Relaxed surfaces of NdTaO4 (C2/c)

Miller indices refer to the conventional cell with roughly a = 7.1 Å, b = 11.2 Å, c = 5.1 Å, beta = 129.8°. A slab's termination, or an adsorbate's site, needn't be the most stable one. Unless it was free, the lattice is the bulk crystal's, which may come from another functional.

A (010) slab (4 Nd, 16 O and 4 Ta atoms), relaxed in r2SCAN:
24
Lattice="5.1315 0 0 -0.5331 5.4954 0 0 0 25.8235" pbc="T T F"
O 4.752 1.117 7.768
O 2.412 4.379 7.768
Nd 1.016 2.748 8.661
Ta 3.849 0 8.905
O 2.513 1.23 9.656
O 4.652 4.265 9.656
O 0.027 1.323 10.479
O 2.005 4.172 10.479
Ta 1.283 0 11.173
Nd 3.582 2.748 11.589
O 2.442 0.826 12.379
O -0.41 4.67 12.379
O -0.143 1.922 13.444
O 2.176 3.574 13.444
Nd 3.849 0 14.235
Ta 1.016 2.748 14.65
O 2.272 1.425 15.344
O -0.239 4.071 15.344
O 4.918 1.517 16.168
O 2.246 3.978 16.168
Ta 3.582 2.748 16.918
Nd 1.283 0 17.162
O 2.678 1.631 18.055
O 4.486 3.864 18.055

A (11-1) slab (6 Nd, 24 O and 6 Ta atoms), relaxed in r2SCAN:
36
Lattice="5.5212 0 0 -2.5129 6.1987 0 0 0 28.869" pbc="T T F"
O 3.777 0.999 7.729
Nd 2.791 5.446 8.131
O 2.02 3.311 8.207
O -0.856 4.164 8.846
Ta 2.709 1.798 9.008
O 1.253 0.628 9.397
O 1.506 5.654 9.951
Ta 0.027 4.527 10.395
O 3.554 2.181 10.653
O 0.816 2.975 11.041
Nd -0.18 0.828 11.542
O -1.299 4.973 11.693
O 1.316 5.379 12.548
Nd 2.61 3.287 12.653
O 1.663 1.078 13.1
O 4.429 1.95 13.48
Ta -0.121 5.693 13.758
O -1.535 4.528 14.342
O 1.04 3.661 14.527
Ta -0.374 2.496 15.111
O 3.109 0.04 15.389
O 0.355 0.912 15.769
Nd 2.415 4.902 16.216
O 3.71 2.81 16.321
O 0.803 3.216 17.176
Nd 2.198 1.163 17.327
O -1.311 5.214 17.828
O 1.472 6.008 18.216
Ta -0.522 3.662 18.474
O 3.519 2.535 18.918
O 0.765 1.362 19.472
Ta 4.83 0.192 19.861
O 0.36 4.025 20.023
Nd 2.235 2.743 20.738
O 3.006 4.878 20.662
O 3.761 0.991 21.14

A (22-1) slab (8 Nd, 32 O and 8 Ta atoms), relaxed in r2SCAN:
48
Lattice="6.6887 0 0 0.3103 7.8862 0 0 0 27.9129" pbc="T T F"
O 4.208 6.988 7.711
O 2.379 4.348 8.668
O 6.801 6.472 8.864
O 6.54 3.03 8.977
Ta 0.723 4.716 9.35
Ta 4.593 6.827 9.406
Nd 4.172 2.983 9.472
Nd 0.708 0.745 9.552
O 5.029 0.689 9.926
O 5 4.987 10.079
O 2.841 7.205 10.122
O 2.222 2.352 10.721
O 1.003 4.979 11.167
O 0.307 0.355 11.745
O 4.699 2.539 11.793
O 4.823 6.846 12.112
Ta 5.224 0.712 12.306
Nd 2.384 6.608 12.388
Nd 5.724 4.663 12.508
Ta 2.48 2.672 12.564
O 3.25 4.407 12.959
O 3.025 0.888 13.055
O 0.725 2.946 13.113
O 0.481 6.15 13.803
O 5.531 0.985 14.109
O 5.286 4.189 14.8
O 2.986 6.248 14.858
O 2.762 2.729 14.954
Ta 3.532 4.463 15.349
Nd 0.287 2.472 15.405
Nd 3.627 0.527 15.525
Ta 0.787 6.423 15.607
O 1.188 0.289 15.801
O 1.313 4.596 16.119
O 5.704 6.78 16.168
O 5.008 2.157 16.746
O 3.789 4.784 17.191
O 1.012 2.148 17.834
O 3.481 7.817 17.791
O 0.982 6.447 17.987
Nd 1.839 4.153 18.441
Nd 5.303 6.391 18.361
Ta 1.419 0.309 18.507
Ta 5.288 2.42 18.563
O 6.16 4.106 18.936
O 5.899 0.663 19.049
O 3.632 2.788 19.245
O 1.804 0.147 20.202

A (110) slab (6 Nd, 24 O and 6 Ta atoms), relaxed in r2SCAN:
36
Lattice="5.1315 0 0 2.2992 6.2811 0 0 0 29.0413" pbc="T T F"
O 0.614 0.709 7.64
Nd 4.228 2.549 8.029
O 5.135 4.756 8.321
O 2.629 4.232 8.601
Ta 3.826 6.053 8.937
O 2.822 1.184 9.213
O 5.331 2.634 9.922
Ta 6.46 4.185 10.037
O 2.624 6.01 10.478
O 5.239 5.352 10.966
O 2.463 3.377 11.3
Nd 3.826 1.342 11.418
Nd 3.593 4.947 12.691
O 4.984 2.934 12.781
O 2.239 0.963 13.204
O 4.81 0.316 13.5
Ta 1.013 2.214 14.04
O 2.17 3.657 14.247
O 4.727 5.028 14.795
Ta 3.586 0.19 15.001
O 4.92 2.088 15.541
O 2.36 1.441 15.837
O 7.045 5.751 16.26
Nd 3.304 3.738 16.351
Nd 0.772 1.062 17.624
O 4.434 5.308 17.742
O 1.658 3.333 18.076
O 4.274 2.675 18.564
Ta 5.569 4.5 19.004
O 6.698 6.051 19.119
O 1.776 1.22 19.829
Ta 3.072 2.632 20.104
O 4.268 4.453 20.441
O 1.763 3.929 20.721
Nd 2.669 6.137 21.013
O 3.984 1.695 21.401

A (021) slab (8 Nd, 32 O and 8 Ta atoms), relaxed in r2SCAN:
48
Lattice="6.8902 0 0 -0.3012 7.1592 0 0 0 27.5463" pbc="T T F"
O 3.654 3.875 7.884
O 3.639 0.731 8.076
O 1.071 1.899 8.198
O 0.539 6.231 8.399
Ta 4.56 2.446 8.858
Nd 1.474 4.055 8.922
Ta 1.906 0.506 8.994
Nd 4.957 5.947 8.963
O 5.952 3.745 9.099
O 5.596 1.007 9.756
O 3.148 2.569 10.049
O 2.791 5.931 10.01
O 1.477 0.651 10.896
O 1.116 4.235 11.289
O 5.52 5.684 11.269
Ta 2.325 6.141 11.912
Nd 6.186 0.777 12.045
O 5.221 2.963 11.971
Nd 2.779 2.543 12.326
Ta 6.364 4.38 12.317
O 3.776 0.374 12.366
O 3.19 4.809 12.914
O 0.708 6.271 12.982
O 0.62 2.57 13.336
O 5.969 4.589 14.211
O 5.881 0.888 14.565
O 3.399 2.35 14.633
Ta 0.225 2.779 15.229
Nd 3.81 4.616 15.22
O 2.813 6.786 15.18
Nd 0.403 6.382 15.501
Ta 4.264 1.018 15.634
O 1.368 4.196 15.576
O 1.069 1.475 16.278
O 5.473 2.924 16.257
O 5.112 6.508 16.651
O 3.798 1.228 17.536
O 3.441 4.59 17.497
O 0.993 6.152 17.79
O 0.637 3.414 18.447
Nd 1.632 1.212 18.584
Nd 5.115 3.104 18.624
Ta 4.683 6.653 18.553
Ta 2.029 4.713 18.688
O 6.05 0.929 19.147
O 5.518 5.261 19.348
O 2.95 6.428 19.471
O 2.935 3.284 19.663

A (131) slab (10 Nd, 40 O and 10 Ta atoms), relaxed in r2SCAN:
60
Lattice="6.8902 0 0 1.8082 11.0273 0 0 0 26.1284" pbc="T T F"
O 0.663 0.85 7.684
O 3.707 2.464 7.881
Nd 5.296 0.662 8.312
O 1.2 3.501 8.352
O 3.596 5.545 8.6
Ta 1.871 1.829 8.65
O 3.124 0.101 9.115
Ta 4.467 3.9 9.112
O 5.93 5.028 9.637
O 5.589 2.304 9.688
Nd 1.411 5.327 9.695
O 7.394 7.602 9.79
O 3.271 8.985 9.858
Nd 4.877 7.085 10.173
O 7.688 10.416 10.173
O 3.196 3.737 10.416
O 1.449 1.525 10.517
Ta 1.602 8.805 10.734
Ta 4.435 10.602 10.928
O 2.73 6.747 11.248
O 5.364 9.045 11.455
O 3.773 0.769 11.822
Nd 6.189 1.247 11.756
O 1.089 4.732 12.004
O 2.844 10.465 12.042
O 5.211 3.353 12.315
O 5.502 6.195 12.338
Nd 2.768 2.818 12.497
O 8.074 8.451 12.6
Ta 6.327 4.642 13.008
Ta 2.371 6.385 13.121
O 0.625 2.576 13.528
Nd 5.93 8.21 13.632
O 3.196 4.833 13.79
O 3.488 7.675 13.814
O 5.854 0.563 14.086
O 7.609 6.295 14.124
O 4.926 10.259 14.306
Nd 2.51 9.78 14.373
O 3.335 1.983 14.673
O 5.969 4.28 14.88
Ta 4.264 0.425 15.201
Ta 7.097 2.223 15.394
O 7.25 9.502 15.611
O 5.502 7.29 15.713
O 1.01 0.611 15.956
Nd 3.822 3.943 15.956
O 5.428 2.042 16.271
O 1.304 3.425 16.338
Nd 7.287 5.7 16.433
O 3.109 8.723 16.44
O 2.769 5.999 16.491
Ta 4.231 7.127 17.016
O 5.575 10.926 17.013
O 5.103 5.483 17.528
Ta 6.827 9.199 17.478
O 7.499 7.527 17.776
Nd 3.402 10.366 17.817
O 4.991 8.563 18.247
O 8.036 10.178 18.445

A (011) slab (12 Nd, 48 O and 12 Ta atoms), relaxed in r2SCAN:
72
Lattice="7.1655 0 0 -3.2931 11.9624 0 0 0 27.0061" pbc="T T F"
O 1.762 2.852 7.715
O 1.156 5.577 7.747
O 4.182 4.331 8.17
Nd -0.955 5.417 8.536
O 6.57 0.747 8.585
Ta 2.376 4.525 8.686
O 2.75 0.583 8.954
Ta 0.916 1.811 9.092
O 5.036 7.193 9.228
Nd 4.633 2.163 9.316
O -0.346 3.264 9.356
O -1.953 10.142 9.809
O 2.401 3.072 10.08
O 0.875 9.982 10.087
O 2.391 5.696 10.234
Nd 3.083 10.903 10.253
Ta -0.563 11.191 10.329
O 0.904 0.724 10.752
O -0.531 5.868 10.821
O 4.617 0.605 11.006
Ta 4.785 7.487 11.031
O 3.271 8.582 11.042
Nd 1.168 7.649 11.27
O 4.91 3.522 11.36
O -0.979 8.417 11.826
Nd 2.727 4.237 12.149
Ta -0.9 4.519 12.145
O 0.518 3.342 12.218
O 4.407 6.081 12.31
O -0.635 11.36 12.292
O 2.927 11.231 12.605
Ta 4.371 0.711 12.935
O 1.179 5.959 12.978
Nd 0.794 1.067 13.061
O 3.017 1.975 13.084
O 1.428 8.904 13.331
O 5.737 1.764 13.675
O 4.148 8.692 13.922
Nd -0.794 9.601 13.945
O -1.179 4.708 14.028
Ta 2.794 9.957 14.071
O 0.945 11.399 14.402
O 2.758 4.587 14.697
O -2.658 11.27 14.714
O -0.518 7.325 14.788
Ta 0.9 6.149 14.861
Nd 4.439 6.431 14.857
O 0.979 2.25 15.18
O 2.256 7.146 15.646
Nd 5.998 3.019 15.736
O 3.894 2.086 15.964
Ta 2.38 3.181 15.975
O 2.548 10.062 16
O 0.531 4.799 16.185
O -0.904 9.944 16.254
Ta -2.73 11.439 16.677
O 4.774 4.972 16.772
Nd 0.789 11.727 16.753
O 6.29 0.686 16.919
O 4.765 7.596 16.926
O 1.953 0.526 17.197
O 0.346 7.404 17.65
Nd 2.532 8.504 17.69
O 2.13 3.474 17.778
Ta -0.916 8.857 17.914
O -2.75 10.085 18.052
Ta 4.79 6.143 18.32
O 0.596 9.921 18.422
Nd 0.955 5.251 18.47
O 2.983 6.337 18.836
O -1.156 5.091 19.259
O -1.762 7.815 19.291

A (21-1) slab (14 Nd, 56 O and 14 Ta atoms), relaxed in r2SCAN with the first 32 atoms held:
84
Lattice="7.8923 0 0 3.6831 11.8481 0 0 0 27.3616" pbc="T T F"
Ta 8.287 6.745 11.463
O 4.591 11.396 11.453
Nd 4.341 6.389 11.575
O 2.749 4.525 11.752
O 7.774 11.633 12.203
Nd 6.183 9.769 12.38
O 5.933 4.762 12.502
Ta 10.129 9.413 12.492
O 4.02 8.667 12.656
O 8.345 8.709 12.788
O 6.125 2.065 12.87
O 2.557 2.106 13.003
Ta 4.341 1.36 13.166
O 8.537 6.011 13.156
Nd 0.395 1.004 13.279
O 10.378 10.988 13.456
O 3.828 6.248 13.906
Nd 2.236 4.384 14.083
Ta 6.183 4.028 14.196
O 5.67 11.225 14.205
O 7.966 3.281 14.359
O 4.399 3.323 14.491
O 5.862 8.527 14.573
O 10.187 8.569 14.706
O 4.591 0.625 14.86
Ta 4.078 7.823 14.869
Nd 8.024 7.467 14.982
O 6.432 5.603 15.159
O 7.774 0.863 15.609
Nd 9.866 10.847 15.786
O 9.616 5.84 15.909
Ta 5.92 10.491 15.899
O 5.983 8.092 7.445
O 6.622 5.479 7.577
O 3.234 6.479 7.681
O 8.432 10.114 8.002
Nd 8.838 5.481 8.196
Ta 5.05 6.366 8.27
Ta 7.151 8.948 8.633
O 4.023 10.732 8.682
Nd 2.758 8.824 9.028
O 2.156 3.772 9.05
O 8.392 7.617 9.144
O 2.31 1.054 9.479
O 6.721 1.152 9.636
O 4.71 7.733 9.6
O 4.986 5.092 9.68
Ta 0.581 0.318 9.809
Nd 4.565 0.036 9.896
O 6.708 10.024 10.077
O 8.038 5.227 10.362
Ta 2.444 2.988 10.688
Nd 6.404 3.35 10.679
O 9.878 10.184 10.773
O 4.261 2.238 10.889
O 8.562 2.349 11.129
O 10.07 7.518 11.127
O 6.554 7.434 11.519
O 7.653 9.802 15.843
O 1.961 3.039 16.233
O 4.136 9.718 16.235
O 6.262 3.15 16.473
O 4.329 7.052 16.589
Nd 4.12 2.038 16.683
Ta 8.08 2.4 16.674
O 2.486 0.161 17
O 7.498 7.211 17.284
Nd 5.958 5.352 17.465
Ta 2.05 5.069 17.553
O 5.537 0.296 17.682
O 3.802 4.236 17.725
O 9.497 9.503 17.762
O 8.214 4.334 17.882
O 5.814 9.619 18.218
O 8.367 1.615 18.312
Nd 3.557 8.412 18.334
O 2.291 6.504 18.679
Ta 7.056 8.288 18.729
Ta 9.157 10.87 19.091
Nd 5.368 11.755 19.166
O 5.775 7.122 19.36
O 10.973 10.757 19.681
O 7.585 11.757 19.785
O 8.224 9.144 19.916
